Relaxed surfaces of BaGa2Mg2N4 (P4/m)

Miller indices refer to the conventional cell with roughly a = 8.4 Å, c = 3.4 Å. A slab's termination, or an adsorbate's site, needn't be the most stable one. Unless it was free, the lattice is the bulk crystal's, which may come from another functional.

A (110) slab (8 Ba, 16 Ga, 16 Mg and 32 N atoms), relaxed in r2SCAN:
72
Lattice="6.8082 0 0 0 11.8862 0 0 0 27.6862" pbc="T T F"
Ba 1.718 6.256 7.957
Ba 6.801 0.194 8.193
N 1.642 2.34 8.891
N 5.155 2.329 8.938
N 3.331 8.003 9.007
N 0.086 8.071 8.994
Ga 3.407 3.178 9.114
Ga 6.794 3.31 9.153
Mg 5.09 8.935 9.262
Mg 1.735 9.104 9.439
N 3.356 4.86 9.936
N 0.048 4.956 9.959
N 5.145 10.894 10.152
N 1.661 10.986 10.185
Ga 3.44 6.858 10.505
Ga 6.776 6.903 10.496
Mg 1.737 1.203 10.658
Mg 5.067 1.181 10.662
Mg 5.102 4.744 11.032
Mg 1.707 4.744 11.132
Ga 3.415 10.932 11.165
Ga 6.797 10.909 11.255
N 1.709 6.848 11.611
N 5.105 6.861 11.593
N 6.801 1.052 11.75
N 3.405 1.049 11.783
Mg 1.711 8.649 12.632
Mg 5.095 8.676 12.606
N 0.006 9.787 12.808
N 3.396 9.818 12.77
Ga 3.408 2.629 12.902
Ga 6.801 2.615 12.897
N 1.694 3.661 12.907
N 5.11 3.681 12.868
Ba 1.701 -0.001 13.826
Ba 6.806 5.941 13.826
Ba 5.105 0.001 13.86
Ba 3.402 5.945 13.86
N 1.706 8.206 14.819
N 5.098 8.226 14.78
Ga 0.004 9.257 14.784
Ga 3.397 9.271 14.789
N 3.41 2.099 14.878
N 6.8 2.068 14.916
Mg 1.691 3.21 15.08
Mg 5.115 3.237 15.054
N 0.001 10.837 15.903
N 3.397 10.834 15.936
N 1.701 5.026 16.093
N 5.113 5.039 16.075
Ga 3.393 0.977 16.431
Ga 0.011 0.954 16.521
Mg 5.111 7.142 16.554
Mg 1.698 7.142 16.654
Mg 1.663 10.705 17.024
Mg 5.141 10.683 17.028
Ga 0.036 5.028 17.181
Ga 3.372 4.983 17.19
N 5.065 0.9 17.501
N 1.741 0.992 17.534
N 3.452 6.931 17.727
N 6.761 7.026 17.75
Mg 5.139 2.782 18.247
Mg 1.686 2.951 18.425
Ga 3.39 8.577 18.534
Ga 0.003 8.709 18.572
N 3.49 3.815 18.692
N 6.735 3.883 18.68
N 1.751 9.557 18.748
N 5.046 9.546 18.795
Ba 3.397 11.692 19.493
Ba 5.122 5.631 19.729

A (110) slab (4 Ba, 8 Ga, 8 Mg and 16 N atoms), relaxed in r2SCAN:
36
Lattice="3.4041 0 0 0 11.8862 0 0 0 29.091" pbc="T T F"
N 1.702 10.983 8.08
Mg 1.702 1.111 8.355
Ga 0 10.646 8.708
N 0 1.439 9.345
Ga 0 2.965 10.42
Mg 1.702 8.835 10.446
N 0 9.765 10.474
N 1.702 3.939 10.786
Ba 1.702 0.2 11.359
Ba 0 5.798 11.726
N 1.702 8.174 12.45
Ga 0 9.264 12.52
N 0 2.063 12.614
Mg 1.702 3.182 12.828
N 0 10.794 13.628
N 1.702 5.038 13.874
Ga 0 0.927 14.129
Mg 1.702 7.172 14.337
Mg 1.702 10.657 14.754
Ga 0 5.016 14.962
N 1.702 0.905 15.217
N 0 7.035 15.463
Mg 1.702 2.761 16.263
N 0 3.88 16.477
Ga 0 8.565 16.571
N 1.702 9.655 16.641
Ba 0 0.145 17.365
Ba 1.702 5.743 17.732
N 1.702 2.004 18.305
N 0 8.064 18.617
Mg 1.702 8.994 18.645
Ga 0 2.978 18.671
N 0 4.505 19.746
Ga 0 7.183 20.383
Mg 1.702 4.832 20.736
N 1.702 6.846 21.011

A (120) slab (12 Ba, 24 Ga, 24 Mg and 48 N atoms), relaxed in r2SCAN:
108
Lattice="6.8082 0 0 0 18.7937 0 0 0 27.0762" pbc="T T F"
Ba 1.702 13.477 7.848
Mg 5.106 16.439 8.134
Mg 1.702 16.67 8.177
Mg 5.106 1.824 8.314
Mg 1.702 1.885 8.332
N 0.082 15.508 8.286
N 3.322 15.508 8.286
N 5.106 18.539 8.573
N 1.702 18.645 8.592
N 3.417 2.363 9.216
N 6.795 2.363 9.216
Ga 3.414 18.767 9.484
Ga 6.799 18.767 9.484
N 1.702 5.244 9.668
N 5.106 5.26 9.673
Ga 3.411 4.209 9.79
Ga 6.801 4.209 9.79
Ba 0 7.431 9.838
Ba 3.404 7.431 9.838
N 1.702 9.979 9.931
Ga 3.413 10.961 9.896
Ga 6.799 10.961 9.896
N 5.106 9.985 9.977
Ga 3.433 14.888 10.065
Ga 6.779 14.888 10.065
N 0.048 12.794 10.161
N 3.356 12.794 10.161
N 5.106 15.185 11.12
Mg 5.106 13.017 11.242
N 1.702 15.173 11.151
Mg 1.702 13.042 11.34
N 0.005 18.367 11.345
N 3.399 18.367 11.345
Mg 1.702 17.212 11.535
Mg 5.106 17.228 11.519
Ba 1.702 1.923 11.586
Ba 5.106 1.931 11.598
Mg 1.702 5.3 11.838
Mg 5.106 5.306 11.842
N 3.406 4.177 12.023
N 6.807 4.177 12.023
Mg 1.702 9.551 12.016
Mg 5.106 9.551 12.034
N 1.702 7.374 12.188
N 5.106 7.374 12.197
N 0.005 9.743 13.122
N 3.4 9.743 13.122
Ga 0.001 7.681 13.232
Ga 3.403 7.681 13.232
N 5.106 12.572 13.316
N 1.702 12.577 13.364
Ga 0.002 18.485 13.384
Ga 3.402 18.485 13.384
Ba 0 15.035 13.538
Ba 3.404 15.035 13.538
Ga 3.406 11.585 13.693
Ga 6.806 11.585 13.693
N 5.106 17.492 13.713
Ga 3.405 3.595 13.844
Ga 6.807 3.595 13.844
N 1.702 17.497 13.76
N 3.409 1.533 13.954
N 6.804 1.533 13.954
N 1.702 3.903 14.879
N 5.106 3.903 14.888
Mg 1.702 1.725 15.042
Mg 5.106 1.725 15.06
N 0.002 7.099 15.053
N 3.402 7.099 15.053
Mg 1.702 5.971 15.234
Mg 5.106 5.976 15.239
Ba 1.702 9.345 15.478
Ba 5.106 9.353 15.49
Mg 5.106 12.858 15.541
Mg 1.702 12.842 15.557
N 3.409 11.703 15.731
N 6.803 11.703 15.731
Mg 5.106 17.028 15.736
Mg 1.702 17.053 15.834
N 5.106 14.897 15.925
N 1.702 14.885 15.956
N 3.452 17.276 16.916
N 6.76 17.276 16.916
Ga 0.029 15.182 17.011
Ga 3.375 15.182 17.011
N 1.702 1.291 17.099
N 5.106 1.297 17.145
Ga 0.009 0.315 17.18
Ga 3.395 0.315 17.18
Ba 0 3.846 17.238
Ba 3.404 3.846 17.238
Ga 0.007 7.067 17.286
Ga 3.397 7.067 17.286
N 1.702 6.016 17.404
N 5.106 6.032 17.408
Ga 0.01 11.303 17.593
Ga 3.395 11.303 17.593
N 0.013 8.914 17.86
N 3.391 8.914 17.86
N 5.106 11.425 18.484
N 1.702 11.531 18.503
Mg 5.106 9.392 18.744
Mg 1.702 9.452 18.762
N 3.486 14.561 18.79
N 6.726 14.561 18.79
Mg 5.106 13.4 18.9
Mg 1.702 13.631 18.942
Ba 5.106 16.593 19.228

A (130) slab (8 Ba, 16 Ga, 16 Mg and 32 N atoms), relaxed in r2SCAN:
72
Lattice="3.4041 0 0 0 26.5783 0 0 0 25.3278" pbc="T T F"
Mg 1.702 20.758 8.012
Ga 0 7.105 8.107
Ga 0 3.405 8.282
Mg 1.702 16.676 8.404
N 1.702 2.491 8.518
N 0 5.252 8.485
Ba 1.702 13.227 8.479
N 1.702 7.809 8.591
N 0 11.02 8.637
N 0 15.629 8.646
N 1.702 18.756 8.552
Mg 1.702 9.936 8.708
N 0 21.405 8.82
Ba 0 26.481 8.751
N 1.702 24.335 8.889
Ga 0 23.306 9.145
Ga 0 19.036 9.418
Mg 1.702 5.542 9.538
Ga 0 15.254 10.521
Mg 1.702 2.329 10.637
Ga 0 11.325 10.569
N 0 13.264 10.839
Mg 1.702 24.676 11.033
N 1.702 0.205 11.098
Ba 1.702 21.282 11.228
N 1.702 10.448 11.256
N 0 18.925 11.312
N 0 23.584 11.36
Ba 0 8.217 11.507
N 1.702 15.727 11.549
N 1.702 5.539 11.555
N 0 2.699 11.686
Mg 1.702 17.789 11.654
Ga 0 4.611 12.037
Mg 1.702 13.468 11.971
Ga 0 0.664 12.087
Ga 0 23.257 13.241
Ga 0 19.309 13.291
Mg 1.702 10.452 13.357
N 0 21.221 13.641
Mg 1.702 6.132 13.674
N 1.702 8.194 13.778
Ba 0 15.704 13.821
N 1.702 18.381 13.773
N 0 0.337 13.968
N 0 4.995 14.016
Ba 1.702 2.638 14.1
N 1.702 13.472 14.072
N 1.702 23.715 14.23
Mg 1.702 25.822 14.295
N 0 10.657 14.489
Mg 1.702 21.592 14.691
Ga 0 8.666 14.807
Ga 0 12.595 14.759
Mg 1.702 18.378 15.79
Ga 0 4.884 15.91
Ga 0 0.615 16.183
N 1.702 26.163 16.439
N 0 2.515 16.508
Mg 1.702 13.984 16.62
Ba 0 24.018 16.577
N 0 8.292 16.682
N 0 12.9 16.69
N 1.702 16.111 16.736
N 1.702 5.164 16.776
Ba 1.702 10.693 16.848
N 0 18.668 16.843
N 1.702 21.43 16.81
Mg 1.702 7.244 16.924
Ga 0 20.516 17.046
Ga 0 16.815 17.221
Mg 1.702 3.162 17.315

A (100) slab (8 Ba, 16 Ga, 16 Mg and 32 N atoms), relaxed in r2SCAN:
72
Lattice="6.8082 0 0 0 8.4048 0 0 0 32.6096" pbc="T T F"
Ba 0 7.846 7.928
N 1.636 6.142 8.876
N 5.172 6.142 8.876
Mg 1.718 2.777 9.13
Mg 5.09 2.777 9.13
Ga 3.404 5.48 9.395
Ga 0 5.349 9.59
N 0 3.444 9.833
N 3.404 3.533 9.777
N 1.673 0.963 10.152
N 5.135 0.963 10.152
Mg 1.734 7.344 10.663
Mg 5.074 7.344 10.663
Ga 0 1.641 10.945
Ga 3.404 1.578 10.903
N 0 6.441 11.406
N 3.404 6.44 11.411
Ba 1.728 4.254 12.087
Ba 5.081 4.254 12.087
N 0 1.98 12.821
N 3.404 1.968 12.783
Ga 0 6.727 13.305
Ga 3.404 6.746 13.304
Mg 1.704 1.05 13.491
Mg 5.104 1.05 13.491
N 1.701 7.461 14.087
N 5.107 7.461 14.087
N 0 4.917 14.312
N 3.404 4.913 14.311
Ga 0 3.014 14.594
Ga 3.404 3.011 14.606
N 1.704 2.268 15.342
N 5.104 2.268 15.342
Mg 1.703 5.58 15.258
Mg 5.106 5.58 15.258
Ba 0 0.002 16.296
Ba 3.404 8.403 16.314
N 1.7 6.137 17.268
N 5.108 6.137 17.268
Mg 1.702 2.825 17.352
Mg 5.107 2.825 17.352
Ga 0 5.394 18.004
Ga 3.404 5.39 18.016
N 0 3.492 18.298
N 3.404 3.488 18.297
N 1.703 0.944 18.523
N 5.105 0.944 18.523
Mg 1.7 7.355 19.119
Mg 5.108 7.355 19.119
Ga 0 1.659 19.305
Ga 3.404 1.678 19.304
N 0 6.437 19.826
N 3.404 6.425 19.789
Ba 1.677 4.15 20.522
Ba 5.132 4.15 20.522
N 0 1.965 21.199
N 3.404 1.963 21.204
Ga 0 6.827 21.707
Ga 3.404 6.764 21.665
Mg 1.67 1.061 21.946
Mg 5.138 1.061 21.946
N 1.731 7.442 22.457
N 5.077 7.442 22.457
N 0 4.872 22.832
N 3.404 4.96 22.776
Ga 3.404 3.055 23.02
Ga 0 2.925 23.215
Mg 1.686 5.628 23.48
Mg 5.122 5.628 23.48
N 1.768 2.263 23.734
N 5.04 2.263 23.734
Ba 3.404 0.559 24.682
